Relaxed point defects in CaBiTaO5 (Pbca)

Each is one defect in a periodic cell, named by the atoms that it adds and removes. Nearby atoms may have rearranged, and its site needn't be the most stable one. Unless it was free, the lattice is the bulk crystal's, which may come from another functional.

One Bi vacancy (Bi15Ca16O80Ta16, charge -2, atomic moments summing to 0.9 μB), loosely relaxed in r2SCAN:
127
Lattice="-10.9639 0 0 -5.4819 0 10.4182 0 16.0822 0" pbc="T T T"
O -6.685 5.798 0.036
O -1.199 5.808 0.009
O -7.023 13.88 0.046
O -9.721 7.508 0.082
O -4.259 7.523 0.09
O -9.4 15.639 0.072
O -3.953 15.644 0.118
Ta -11.117 6.848 1.198
Ta -5.651 6.86 1.215
Ta -2.594 14.867 1.222
Ta -8.094 14.858 1.257
Ca -10.819 1.106 1.405
Ca -5.345 1.112 1.411
Ca -2.854 9.144 1.364
Ca -8.414 9.185 1.381
Bi -8.473 3.921 1.496
Bi -2.992 3.93 1.51
Bi -5.258 11.958 1.531
O -10.482 5.17 1.938
O -4.993 5.199 1.979
O -3.24 13.235 1.985
O -8.732 13.27 1.994
O -6.841 2.697 2.336
O -1.36 2.695 2.334
O -6.912 10.75 2.327
O -1.429 7.594 2.442
O -6.906 7.659 2.44
O -1.361 15.702 2.431
O -1.396 10.587 2.457
O -6.837 15.698 2.46
O -9.651 7.596 2.739
O -4.163 7.644 2.737
O -4.113 10.704 2.803
O -9.59 15.706 2.763
O -4.091 15.696 2.77
O -9.579 2.698 2.872
O -4.099 2.701 2.879
O -9.623 10.52 2.964
O -7.726 5.196 3.216
O -2.26 5.179 3.248
O -5.968 13.246 3.228
O -11.6 13.285 3.428
Bi -8.192 11.948 3.611
Bi -11.21 3.931 3.693
Bi -5.735 3.93 3.699
Bi -2.395 11.962 3.692
Ca -8.087 1.106 3.812
Ca -2.592 1.115 3.807
Ca -11.133 9.104 3.825
Ca -5.631 9.182 3.785
Ta -8.388 6.842 3.984
Ta -2.915 6.852 3.978
Ta -10.825 14.854 4.002
Ta -5.329 14.87 3.984
O -12.504 7.517 5.125
O -6.99 7.523 5.079
O -6.666 15.616 5.138
O -12.135 15.675 5.147
O -9.419 5.775 5.167
O -3.963 5.811 5.157
O -3.864 8.571 5.223
O -9.722 13.891 5.203
O -4.283 13.88 5.197
O -4.291 0.538 5.295
O -9.748 0.569 5.335
O -12.194 2.292 5.269
O -6.712 2.264 5.27
O -9.365 8.478 5.282
O -6.967 10.278 5.293
O -12.374 10.287 5.374
Ta -11.147 1.219 6.43
Ta -5.659 1.207 6.433
Ta -13.515 9.253 6.446
Ta -8.042 9.261 6.434
Ca -10.807 6.921 6.611
Ca -5.352 6.917 6.594
Ca -13.836 14.97 6.62
Ca -8.354 14.977 6.643
Bi -13.949 4.12 6.706
Bi -8.475 4.111 6.703
Bi -10.731 12.188 6.734
Bi -5.248 12.163 6.665
O -10.465 2.846 7.215
O -4.977 2.837 7.203
O -14.224 10.862 7.206
O -8.753 10.855 7.216
O -12.315 5.337 7.526
O -6.836 5.329 7.517
O -12.357 13.394 7.544
O -6.869 13.364 7.511
O -6.851 8.387 7.646
O -12.368 0.394 7.676
O -6.876 0.387 7.68
O -12.308 8.399 7.681
O -15.053 8.366 7.89
O -15.105 0.379 7.958
O -9.627 0.385 7.986
O -9.583 8.401 7.962
O -15.06 5.337 8.091
O -9.574 5.339 8.093
O -15.109 13.374 8.074
O -9.602 13.376 8.146
O -7.725 2.843 8.431
O -13.212 2.851 8.422
O -11.501 10.869 8.427
O -5.98 10.851 8.366
Bi -11.212 4.122 8.921
Bi -5.727 4.124 8.917
Ca -13.552 6.924 9.005
Ca -8.072 6.929 8.997
Bi -13.517 12.158 8.955
Bi -7.947 12.167 8.952
Ca -11.117 14.974 9.029
Ca -5.609 14.954 9.027
Ta -13.886 1.212 9.203
Ta -8.406 1.221 9.212
Ta -10.788 9.258 9.181
Ta -5.228 9.277 9.154
O -14.941 10.235 10.093
O -7.04 0.542 10.338
O -12.503 0.57 10.324
O -9.705 10.286 10.322
O -7.128 13.898 10.347
O -14.944 2.277 10.361
O -9.458 2.282 10.375
O -12.099 8.521 10.361
O -6.553 8.559 10.363

One interstitial O atom (Bi16Ca16O81Ta16, charge -2), loosely relaxed in r2SCAN:
129
Lattice="-10.9639 0 0 -5.4819 0 10.4182 0 16.0822 0" pbc="T T T"
O -3.88 2.269 0.003
O -6.747 5.786 0.041
O -1.226 5.835 0.024
O -9.797 7.574 0.047
O -1.628 13.83 0.014
O -4.337 7.528 0.056
O -6.991 13.609 0.124
O -3.989 15.6 0.124
O -9.655 15.189 0.34
Ta -11.117 6.824 1.215
Ta -5.673 6.804 1.215
Ta -8.075 14.765 1.228
Ta -2.618 14.898 1.233
Ca -5.514 1.179 1.275
Ca -10.795 1.027 1.395
Bi -8.263 3.7 1.376
Ca -8.377 9.153 1.403
Ca -2.883 9.175 1.389
Bi -2.996 3.909 1.513
Bi -10.701 11.983 1.544
Bi -5.26 11.962 1.519
O -10.447 5.21 1.932
O -5.019 5.2 2.017
O -3.272 13.268 2.027
O -8.72 13.139 2.083
O -1.346 2.679 2.267
O -1.393 10.751 2.333
O -6.876 7.663 2.437
O -1.395 7.661 2.432
O -6.873 10.721 2.354
O -6.854 15.663 2.456
O -1.356 15.668 2.478
O -6.828 2.628 2.583
O -9.611 7.655 2.733
O -4.129 7.681 2.704
O -9.553 2.565 2.791
O -4.108 15.741 2.759
O -4.084 2.739 2.925
O -9.62 10.712 2.908
O -4.128 10.729 2.893
O -9.552 15.652 2.864
O -7.649 5.196 3.243
O -2.216 5.208 3.264
O -11.47 13.225 3.278
O -5.994 13.221 3.258
Bi -11.093 3.862 3.6
Bi -2.513 11.956 3.721
Ca -2.606 1.127 3.8
Bi -5.717 3.926 3.818
Ca -11.109 9.14 3.797
Ca -5.624 9.143 3.786
Bi -7.982 11.917 3.759
Ca -8.05 1.067 3.873
Ta -8.379 6.792 3.945
Ta -2.905 6.855 3.933
Ta -10.812 14.866 4.038
Ta -5.32 14.882 3.975
O -9.488 5.798 5.097
O -4.065 5.903 5.067
O -7.073 7.537 5.126
O -12.55 7.578 5.116
O -6.658 15.552 5.14
O -12.132 2.262 5.206
O -12.455 10.306 5.246
O -9.778 13.833 5.246
O -4.233 13.873 5.158
O -12.163 15.623 5.156
O -4.276 0.516 5.344
O -9.432 8.571 5.301
O -3.936 8.602 5.274
O -6.967 10.26 5.263
O -9.756 0.481 5.355
O -6.679 2.222 5.352
Ta -11.115 1.254 6.425
Ta -13.532 9.274 6.406
Ta -8.062 9.255 6.426
Ta -5.574 1.249 6.526
Bi -13.926 4.242 6.55
Ca -10.805 6.949 6.591
Ca -5.345 6.984 6.604
Bi -8.441 4.176 6.718
Bi -10.722 12.178 6.725
Bi -5.234 12.21 6.682
Ca -13.851 15.046 6.675
Ca -8.351 14.991 6.653
O -14.215 10.92 7.125
O -10.361 2.838 7.174
O -4.916 2.92 7.18
O -8.721 10.908 7.155
O -12.343 5.43 7.45
O -6.786 5.381 7.536
O -6.873 13.396 7.548
O -12.298 8.459 7.649
O -12.354 13.409 7.558
O -12.264 0.412 7.709
O -6.828 0.393 7.706
O -6.825 8.448 7.662
O -15.035 8.472 7.949
O -9.573 0.381 8.025
O -13.127 2.883 8.025
O -15.024 5.396 8.021
O -9.535 5.432 8.005
O -9.562 8.469 7.966
O -15.006 0.492 8.076
O -15.095 13.426 8.06
O -9.608 13.373 8.128
O -7.659 2.86 8.43
O -5.949 10.908 8.41
O -11.49 10.897 8.457
Bi -11.283 4.114 8.872
Bi -5.658 4.172 8.898
Bi -13.485 12.171 8.908
Bi -7.963 12.172 8.929
Ca -8.087 6.945 9
Ca -13.559 6.956 8.985
Ca -5.608 14.983 9.046
Ca -11.128 14.914 9.053
Ta -8.353 1.239 9.208
Ta -13.636 1.408 9.2
Ta -10.816 9.251 9.194
Ta -5.309 9.276 9.194
O -12.735 0.074 10.283
O -14.986 2.195 10.286
O -12.363 2.567 10.347
O -12.183 8.542 10.318
O -6.688 8.601 10.311
O -7.059 0.453 10.366
O -15.235 10.311 10.389
O -9.773 10.282 10.382

One interstitial O atom (Bi16Ca16O81Ta16, charge -1, atomic moments summing to 0.9 μB), loosely relaxed in r2SCAN:
129
Lattice="-10.9639 0 0 -5.4819 0 10.4182 0 16.0822 0" pbc="T T T"
O -3.836 2.282 0.003
O -1.208 5.82 0.017
O -1.612 13.827 0.025
O -4.31 7.544 0.065
O -9.781 7.562 0.058
O -7.005 13.68 0.1
O -3.963 15.617 0.123
O -9.625 15.251 0.321
Ta -11.112 6.823 1.214
Ta -5.656 6.814 1.199
Ta -8.075 14.788 1.243
Ta -2.601 14.895 1.24
Ca -5.443 1.18 1.306
Ca -10.785 1.043 1.398
Bi -8.298 3.751 1.421
Ca -8.375 9.147 1.404
Ca -2.882 9.178 1.384
Bi -2.986 3.91 1.503
Bi -10.7 11.979 1.536
Bi -5.259 11.961 1.518
O -10.437 5.199 1.929
O -5.031 5.194 2.003
O -3.271 13.27 2.027
O -8.717 13.156 2.074
O -1.343 2.688 2.28
O -1.391 10.751 2.332
O -6.882 7.636 2.42
O -1.398 7.652 2.43
O -6.873 10.72 2.35
O -6.834 2.625 2.537
O -6.836 15.67 2.471
O -1.346 15.677 2.485
O -9.618 7.64 2.747
O -4.14 7.672 2.694
O -9.554 2.603 2.806
O -4.094 15.74 2.769
O -4.087 2.733 2.906
O -9.618 10.711 2.902
O -4.129 10.731 2.884
O -9.546 15.662 2.86
O -7.682 5.18 3.246
O -2.223 5.205 3.273
O -11.47 13.23 3.271
O -5.993 13.226 3.259
Bi -11.116 3.883 3.618
Bi -2.512 11.955 3.717
Ca -2.597 1.137 3.806
Bi -5.715 3.935 3.781
Ca -11.111 9.144 3.795
Ca -5.631 9.139 3.781
Bi -7.983 11.919 3.753
Ca -8.053 1.079 3.859
Ta -2.912 6.858 3.934
Ta -8.385 6.791 3.967
Ta -10.807 14.866 4.03
Ta -5.324 14.888 3.97
O -4.081 5.896 5.056
O -7.056 7.542 5.105
O -12.549 7.565 5.117
O -12.12 2.273 5.226
O -9.449 5.796 5.165
O -12.459 10.302 5.248
O -9.771 13.841 5.236
O -4.246 13.884 5.164
O -12.143 15.635 5.169
O -6.641 15.597 5.152
O -9.429 8.555 5.297
O -3.933 8.597 5.265
O -6.977 10.263 5.263
O -9.742 0.5 5.356
O -4.27 0.548 5.35
O -6.733 2.253 5.353
Ta -11.116 1.23 6.426
Ta -13.539 9.276 6.409
Ta -8.067 9.256 6.427
Ta -5.622 1.248 6.487
Bi -13.988 4.221 6.521
Ca -10.825 6.957 6.586
Ca -5.36 6.98 6.598
Bi -8.463 4.115 6.74
Bi -10.725 12.181 6.728
Bi -5.235 12.206 6.682
Ca -13.852 15.03 6.664
Ca -8.346 14.983 6.65
O -14.218 10.917 7.14
O -10.403 2.822 7.245
O -4.938 2.905 7.167
O -8.735 10.891 7.175
O -12.358 5.398 7.428
O -6.844 5.369 7.536
O -6.874 13.388 7.546
O -12.312 8.447 7.649
O -12.352 13.413 7.559
O -12.277 0.411 7.717
O -6.824 0.379 7.71
O -6.839 8.437 7.661
O -15.048 8.464 7.946
O -9.573 0.375 8.021
O -13.192 2.898 8.035
O -15.053 5.398 7.993
O -9.577 8.436 7.963
O -15.003 0.475 8.088
O -9.588 5.327 8.126
O -15.094 13.421 8.06
O -9.611 13.374 8.131
O -7.641 2.834 8.418
O -11.497 10.886 8.444
O -5.96 10.899 8.407
Bi -11.347 4.111 8.844
Bi -5.677 4.171 8.889
Bi -13.483 12.178 8.913
Bi -7.968 12.17 8.933
Ca -8.087 6.942 9.016
Ca -13.572 6.954 8.979
Ca -11.118 14.929 9.061
Ca -5.605 14.968 9.052
Ta -8.342 1.216 9.213
Ta -13.668 1.382 9.154
Ta -10.816 9.25 9.189
Ta -5.312 9.275 9.191
O -12.702 0.187 10.335
O -14.899 2.217 10.329
O -12.201 2.597 10.267
O -12.17 8.521 10.319
O -6.68 8.576 10.312
O -7.034 0.451 10.367
O -12.159 5.77 10.388
O -15.236 10.303 10.387
O -9.776 10.286 10.374

One interstitial Ca atom (Bi16Ca17O80Ta16, charge +2), loosely relaxed in r2SCAN:
129
Lattice="-10.9639 0 0 -5.4819 0 10.4182 0 16.0822 0" pbc="T T T"
O -6.601 5.661 0.041
O -1.484 13.882 0.03
O -7.013 13.952 0.033
O -1.232 5.753 0.097
O -9.758 7.447 0.101
O -4.267 7.517 0.076
O -3.895 15.587 0.078
O -9.311 15.691 0.058
Ca -5.812 3.588 0.657
Ta -5.636 6.846 1.209
Ta -2.567 14.823 1.233
Ta -11.151 6.831 1.251
Ta -8.117 14.825 1.274
Ca -5.259 0.858 1.44
Ca -10.833 1.117 1.415
Ca -8.369 9.117 1.393
Ca -2.894 9.137 1.391
Bi -10.75 11.888 1.492
Bi -5.26 11.908 1.498
Bi -2.784 3.947 1.63
Bi -8.713 3.992 1.682
O -3.233 13.174 1.93
O -4.957 5.175 1.982
O -8.766 13.18 1.952
O -10.565 5.182 2.118
O -6.882 10.688 2.332
O -6.864 2.71 2.37
O -1.404 10.681 2.35
O -6.855 15.662 2.442
O -1.35 15.679 2.442
O -1.313 2.667 2.485
O -6.904 7.604 2.458
O -1.453 7.615 2.478
O -9.646 7.643 2.749
O -4.18 7.633 2.738
O -9.59 15.643 2.721
O -4.148 2.671 2.791
O -4.073 15.576 2.791
O -9.626 10.695 2.872
O -4.144 10.708 2.874
O -9.614 2.683 3.056
O -11.499 13.214 3.198
O -7.673 5.179 3.297
O -6.009 13.204 3.253
O -2.253 5.166 3.362
Bi -7.998 11.895 3.721
Bi -2.515 11.923 3.705
Ca -8.076 1.052 3.812
Ca -2.629 1.057 3.802
Bi -5.722 3.851 3.825
Ca -5.642 9.149 3.812
Ca -11.133 9.16 3.809
Bi -11.244 3.88 3.966
Ta -8.377 6.868 3.976
Ta -2.938 6.883 4.009
Ta -10.797 14.822 3.971
Ta -5.315 14.797 4.043
O -9.448 5.786 5.094
O -12.542 7.611 5.121
O -7.044 7.566 5.147
O -9.75 13.772 5.135
O -12.139 15.576 5.134
O -9.779 0.368 5.235
O -6.665 2.198 5.202
O -4.027 5.839 5.153
O -4.26 13.783 5.211
O -6.672 15.55 5.155
O -4.307 0.443 5.295
O -12.274 2.191 5.276
O -9.393 8.548 5.278
O -3.918 8.556 5.288
O -12.486 10.316 5.3
O -7.009 10.302 5.263
Ta -11.147 1.086 6.344
Ta -5.651 1.153 6.453
Ca -10.788 7.024 6.512
Ta -13.532 9.258 6.462
Ta -8.053 9.267 6.451
Bi -14.104 4.103 6.566
Bi -8.272 4.205 6.551
Ca -5.329 6.984 6.626
Ca -8.384 14.94 6.62
Ca -13.864 14.964 6.648
O -10.321 2.874 6.74
Bi -10.735 12.154 6.725
Bi -5.239 12.151 6.763
O -12.338 5.34 7.129
O -5.084 2.86 7.162
O -8.718 10.898 7.213
O -14.212 10.871 7.262
O -12.364 0.374 7.633
O -6.776 5.409 7.566
O -12.353 13.386 7.551
O -6.864 13.395 7.561
O -6.93 0.397 7.667
O -12.303 8.406 7.682
O -6.822 8.455 7.686
O -9.517 5.418 7.835
O -15.14 0.449 7.945
O -9.678 0.487 7.917
O -15.031 8.412 7.987
O -9.555 8.451 7.964
O -15.027 5.318 8.063
O -15.095 13.395 8.132
O -9.619 13.408 8.087
O -13.264 2.878 8.291
Bi -11.136 4.1 8.285
O -7.793 2.91 8.399
O -11.486 10.851 8.445
O -6.001 10.879 8.489
Bi -5.707 4.129 8.919
Bi -13.457 12.19 8.945
Bi -7.991 12.194 8.929
Ca -13.545 6.868 9.02
Ca -8.062 6.919 9.007
Ca -11.101 15.006 8.997
Ca -5.608 15.011 9.023
Ta -13.884 1.306 9.198
Ta -8.421 1.283 9.17
Ta -10.813 9.22 9.189
Ta -5.311 9.236 9.2
O -7.056 0.645 10.326
O -12.396 0.857 10.262
O -9.567 2.281 10.33
O -12.13 8.411 10.349
O -14.942 2.338 10.382
O -6.626 8.483 10.374
O -15.217 10.244 10.385
O -9.805 10.256 10.404

One interstitial Ca atom (Bi16Ca17O80Ta16, charge +1, atomic moments summing to 0.7 μB), loosely relaxed in r2SCAN:
129
Lattice="-10.9639 0 0 -5.4819 0 10.4182 0 16.0822 0" pbc="T T T"
O -7.043 13.872 0.011
O -1.503 13.878 0.039
O -6.583 5.683 0.149
O -1.24 5.783 0.115
O -9.749 7.465 0.092
O -4.26 7.568 0.089
O -3.961 15.528 0.07
O -9.445 15.607 0.054
Ca -5.648 3.676 0.86
Ta -8.103 14.874 1.203
Ta -2.575 14.861 1.216
Ta -11.129 6.849 1.258
Ta -5.594 6.888 1.268
Ca -5.309 0.846 1.384
Ca -10.858 1.114 1.398
Ca -8.353 9.149 1.382
Ca -2.875 9.174 1.388
Bi -10.736 11.937 1.475
Bi -5.249 11.951 1.495
Bi -2.69 4.021 1.587
Bi -8.634 3.975 1.692
O -4.799 5.307 2.045
O -8.755 13.233 1.952
O -3.233 13.217 1.957
O -10.541 5.19 2.094
O -6.876 10.733 2.318
O -1.392 10.726 2.334
O -6.82 2.69 2.436
O -12.241 2.708 2.483
O -1.44 7.633 2.48
O -6.865 7.704 2.476
O -6.852 15.636 2.461
O -1.363 15.707 2.453
O -4.121 2.691 2.558
O -9.65 7.687 2.736
O -9.585 15.687 2.71
O -4.141 7.734 2.764
O -4.087 15.623 2.778
O -9.62 10.732 2.852
O -4.132 10.75 2.875
O -9.591 2.698 3.067
O -7.745 5.291 3.156
O -11.485 13.246 3.164
O -5.995 13.211 3.247
O -2.208 5.18 3.345
Bi -8.002 11.953 3.689
Bi -2.503 11.963 3.697
Ca -8.074 1.068 3.808
Ca -2.662 1.124 3.777
Ca -11.126 9.189 3.801
Ca -5.631 9.2 3.827
Bi -5.521 3.711 4.043
Bi -11.2 3.9 3.962
Ta -8.383 6.89 3.954
Ta -2.934 6.893 4.004
Ta -5.327 14.83 4.022
Ta -10.8 14.861 3.952
O -9.441 5.811 5.091
O -12.535 7.596 5.119
O -9.764 13.792 5.114
O -12.155 15.581 5.121
O -9.798 0.395 5.227
O -3.994 5.812 5.152
O -7.056 7.59 5.155
O -4.275 13.796 5.187
O -6.682 15.564 5.155
O -4.337 0.452 5.278
O -12.267 2.202 5.268
O -6.79 2.206 5.328
O -3.918 8.524 5.296
O -9.415 8.582 5.286
O -12.495 10.305 5.291
O -7.005 10.323 5.281
Ta -11.164 1.09 6.356
Ta -8.041 9.251 6.437
Ta -5.672 1.144 6.465
Ca -10.785 6.999 6.532
Ta -13.53 9.238 6.458
Bi -14.08 4.071 6.58
Bi -8.288 4.183 6.567
Ca -5.335 6.951 6.615
Ca -13.861 14.937 6.616
Ca -8.394 14.924 6.601
Bi -10.735 12.127 6.703
Bi -5.247 12.136 6.73
O -10.37 2.838 6.864
O -5.065 2.824 7.222
O -12.333 5.353 7.23
O -14.231 10.845 7.239
O -8.727 10.873 7.225
O -12.361 13.352 7.518
O -6.875 13.368 7.537
O -12.368 0.339 7.643
O -6.773 5.372 7.566
O -6.924 0.362 7.686
O -12.296 8.401 7.676
O -6.815 8.432 7.688
O -9.676 0.399 7.885
O -4.182 0.39 7.926
O -9.519 5.393 7.88
O -15.021 8.381 7.98
O -9.552 8.429 7.967
O -15.029 5.29 8.086
O -15.099 13.372 8.103
O -9.623 13.373 8.068
O -13.227 2.797 8.332
O -7.793 2.878 8.408
Bi -11.153 4.098 8.41
O -11.483 10.848 8.423
O -5.999 10.863 8.457
Bi -5.691 4.112 8.938
Bi -13.47 12.158 8.925
Bi -7.998 12.161 8.911
Ca -13.521 6.851 9.03
Ca -8.066 6.914 9.011
Ca -11.123 14.938 8.974
Ca -5.634 14.954 8.997
Ta -8.475 1.259 9.139
Ta -13.926 1.231 9.184
Ta -10.797 9.223 9.191
Ta -5.297 9.227 9.186
O -9.729 2.217 10.177
O -12.568 0.555 10.345
O -14.996 2.264 10.326
O -12.131 8.444 10.333
O -15.198 10.257 10.348
O -7.164 0.62 10.376
O -6.611 8.505 10.377
O -9.785 10.288 10.383

One interstitial Ta atom (Bi16Ca16O80Ta17, charge +5), loosely relaxed in r2SCAN:
129
Lattice="-10.9639 0 0 -5.4819 0 10.4182 0 16.0822 0" pbc="T T T"
O -3.924 2.321 0.005
O -6.453 8.511 0.021
O -7.095 13.919 0.013
O -9.385 15.767 0.031
O -4.107 7.431 0.109
O -9.616 7.606 0.051
O -1.56 13.822 0.071
O -3.983 15.624 0.052
O -9.656 2.589 0.286
O -0.717 5.341 0.441
Ta -5.566 6.944 1.189
Ta -2.665 14.83 1.21
Ta -8.108 14.893 1.242
Ca -10.946 0.793 1.304
Ta -10.668 3.771 1.34
Ta -10.893 6.978 1.296
Ca -5.331 1.081 1.426
Bi -3.186 3.964 1.428
Ca -2.82 9.094 1.371
Ca -8.316 9.218 1.362
O -1.319 2.815 1.492
Bi -10.746 11.931 1.477
Bi -5.26 11.897 1.492
Bi -7.475 4.337 1.582
O -5.36 5.067 1.969
O -9.808 5.406 2
O -3.334 13.2 1.958
O -8.771 13.278 1.998
O -1.383 10.694 2.312
O -6.974 7.54 2.435
O -6.867 10.697 2.374
O -1.375 7.588 2.462
O -6.886 15.69 2.46
O -1.46 15.659 2.478
O -6.705 2.621 2.602
O -4.165 7.463 2.71
O -9.653 7.762 2.717
O -4.155 15.644 2.748
O -4.13 10.644 2.811
O -9.647 15.703 2.758
O -3.932 2.697 2.923
O -9.61 10.748 2.853
O -10.14 3.024 3.05
O -11.541 13.24 3.23
O -6.026 13.22 3.178
O -1.961 5.092 3.324
O -7.51 5.126 3.597
Bi -7.998 11.943 3.709
Bi -2.541 11.9 3.67
Ca -8.119 1.099 3.813
Ca -5.614 9.127 3.804
Ca -11.088 9.213 3.837
Ca -2.674 0.98 3.857
Ta -2.785 6.813 3.97
Ta -8.365 6.876 3.978
Ta -10.846 14.83 3.993
Ta -5.367 14.826 3.977
Bi -5.563 3.759 4.071
Bi -11.287 4.144 4.549
O -12.183 2.189 5.102
O -3.839 5.715 5.109
O -9.542 5.798 5.062
O -12.436 7.511 5.124
O -7.027 7.54 5.113
O -9.762 13.833 5.136
O -6.695 15.626 5.148
O -3.823 8.46 5.208
O -4.32 13.807 5.156
O -12.133 15.601 5.239
O -4.343 0.436 5.299
O -9.781 0.511 5.31
O -6.813 2.235 5.321
O -9.332 8.486 5.255
O -12.478 10.3 5.274
O -6.946 10.276 5.297
Ta -11.17 1.137 6.392
Ta -5.731 1.09 6.421
Ta -13.524 9.264 6.439
Ta -8.019 9.253 6.449
Ca -5.281 6.949 6.519
Bi -8.445 4.097 6.622
Ca -10.761 7.006 6.63
Ca -13.935 14.923 6.639
Ca -8.415 14.929 6.619
Bi -13.931 4.141 6.677
Bi -5.283 12.132 6.724
Bi -10.763 12.184 6.716
O -10.599 2.922 6.947
O -4.98 2.885 6.902
O -14.221 10.869 7.205
O -8.767 10.857 7.183
O -6.834 5.351 7.418
O -12.276 5.365 7.46
O -12.386 13.413 7.55
O -6.894 13.374 7.528
O -7.012 0.367 7.672
O -12.574 0.51 7.723
O -6.796 8.384 7.671
O -12.281 8.468 7.683
O -15.031 8.43 7.915
O -9.807 0.505 7.955
O -4.321 0.533 7.986
O -9.531 5.33 8.035
O -15.064 5.376 7.972
O -9.502 8.399 7.974
O -15.128 13.39 8.104
O -9.642 13.414 8.08
O -7.808 2.822 8.349
O -6.042 10.808 8.432
O -11.457 10.907 8.461
O -13.445 2.968 8.629
Bi -5.699 4.012 8.595
Bi -11.154 4.147 8.8
Ca -13.519 6.925 8.944
Bi -13.501 12.19 8.919
Bi -8.024 12.162 8.908
Ca -8.015 6.869 8.98
Ca -5.695 14.925 8.99
Ca -11.153 14.959 9.016
Ta -13.846 1.208 9.139
Ta -10.719 9.296 9.147
Ta -8.451 1.198 9.183
Ta -5.302 9.189 9.154
O -7.112 0.417 10.27
O -12.035 5.841 10.337
O -9.609 10.254 10.304
O -12.535 0.679 10.37
O -6.533 8.217 10.351
O -15.304 10.267 10.372

One interstitial Ta atom (Bi16Ca16O80Ta17, charge +4, atomic moments summing to 0.8 μB), loosely relaxed in r2SCAN:
129
Lattice="-10.9639 0 0 -5.4819 0 10.4182 0 16.0822 0" pbc="T T T"
O -6.653 5.872 0.009
O -6.468 8.536 0.034
O -7.076 13.919 0.02
O -9.393 15.732 0.029
O -9.736 2.536 0.058
O -4.137 7.414 0.115
O -9.619 7.561 0.107
O -1.535 13.828 0.094
O -3.988 15.58 0.067
O -0.691 5.33 0.372
Ta -10.679 3.724 1.218
Ta -5.606 6.977 1.213
Ta -2.648 14.845 1.221
Ta -8.1 14.895 1.238
Ca -10.914 0.782 1.314
Ta -10.914 6.943 1.33
Ca -5.326 1.092 1.416
Ca -2.826 9.106 1.364
Ca -8.335 9.215 1.387
O -1.316 2.836 1.541
Bi -3.208 4.067 1.458
Bi -10.748 11.94 1.482
Bi -5.265 11.919 1.489
Bi -7.518 4.339 1.614
O -5.368 5.104 1.996
O -3.328 13.216 1.968
O -8.757 13.265 1.981
O -9.956 5.312 2.126
O -1.393 10.711 2.308
O -6.876 10.719 2.369
O -6.98 7.589 2.48
O -1.351 7.65 2.456
O -6.875 15.702 2.452
O -1.443 15.681 2.5
O -6.684 2.646 2.595
O -9.889 2.757 2.732
O -4.214 7.563 2.717
O -9.651 7.725 2.744
O -4.135 10.67 2.807
O -9.629 15.668 2.758
O -4.131 15.675 2.751
O -3.936 2.722 2.917
O -9.618 10.754 2.872
O -2.298 5.238 3.086
O -11.54 13.246 3.237
O -6.015 13.237 3.159
O -7.545 5.152 3.6
Bi -2.543 11.918 3.673
Bi -8.007 11.968 3.705
Ca -8.137 1.124 3.781
Ca -11.109 9.21 3.834
Ca -5.634 9.182 3.825
Ca -2.644 1.033 3.864
Ta -2.863 6.828 3.94
Ta -8.363 6.914 4.028
Ta -10.839 14.834 4.009
Ta -5.345 14.839 3.969
Bi -5.548 3.768 4.08
Bi -10.803 3.893 4.427
O -12.101 2.186 5.143
O -3.887 5.771 5.141
O -9.493 5.851 5.145
O -12.504 7.54 5.12
O -7.024 7.602 5.149
O -9.756 13.815 5.138
O -6.679 15.623 5.131
O -4.315 13.801 5.151
O -4.324 0.425 5.281
O -9.781 0.487 5.302
O -6.808 2.228 5.302
O -9.349 8.526 5.258
O -3.898 8.55 5.263
O -12.475 10.316 5.283
O -6.976 10.32 5.322
O -12.133 15.585 5.255
Ta -11.155 1.101 6.44
Ta -5.716 1.087 6.399
Ta -13.526 9.27 6.433
Ca -5.288 6.981 6.545
Ta -8.033 9.265 6.463
Bi -13.833 4.185 6.595
Ca -10.813 6.99 6.616
Ca -13.932 14.924 6.643
Ca -8.396 14.924 6.607
Bi -8.458 4.077 6.668
Bi -5.279 12.123 6.734
Bi -10.764 12.176 6.72
O -4.923 2.877 6.829
O -10.606 2.84 7.137
O -14.218 10.872 7.225
O -8.787 10.85 7.228
O -6.828 5.382 7.393
O -12.248 5.363 7.502
O -6.894 13.363 7.535
O -12.388 13.401 7.556
O -6.964 0.339 7.652
O -12.556 0.477 7.742
O -6.814 8.408 7.696
O -12.295 8.458 7.695
O -9.761 0.418 7.936
O -15.011 5.378 7.92
O -4.299 0.517 7.966
O -15.041 8.431 7.966
O -9.522 8.374 7.966
O -9.536 5.287 8.094
O -15.126 13.389 8.108
O -9.642 13.405 8.083
O -7.754 2.781 8.35
O -13.404 2.955 8.549
Bi -5.64 4.029 8.507
O -6.043 10.819 8.454
O -11.468 10.899 8.46
Bi -11.164 4.111 8.866
Bi -13.503 12.184 8.926
Bi -8.027 12.167 8.926
Ca -13.535 6.919 8.952
Ca -8.029 6.852 8.98
Ca -11.147 14.946 9.019
Ca -5.689 14.929 8.99
Ta -13.873 1.237 9.134
Ta -10.729 9.286 9.142
Ta -8.456 1.188 9.18
Ta -5.328 9.187 9.176
O -7.121 0.419 10.292
O -9.479 2.267 10.339
O -6.547 8.188 10.347
O -9.603 10.246 10.281
O -12.575 0.705 10.385
O -15.333 10.246 10.413
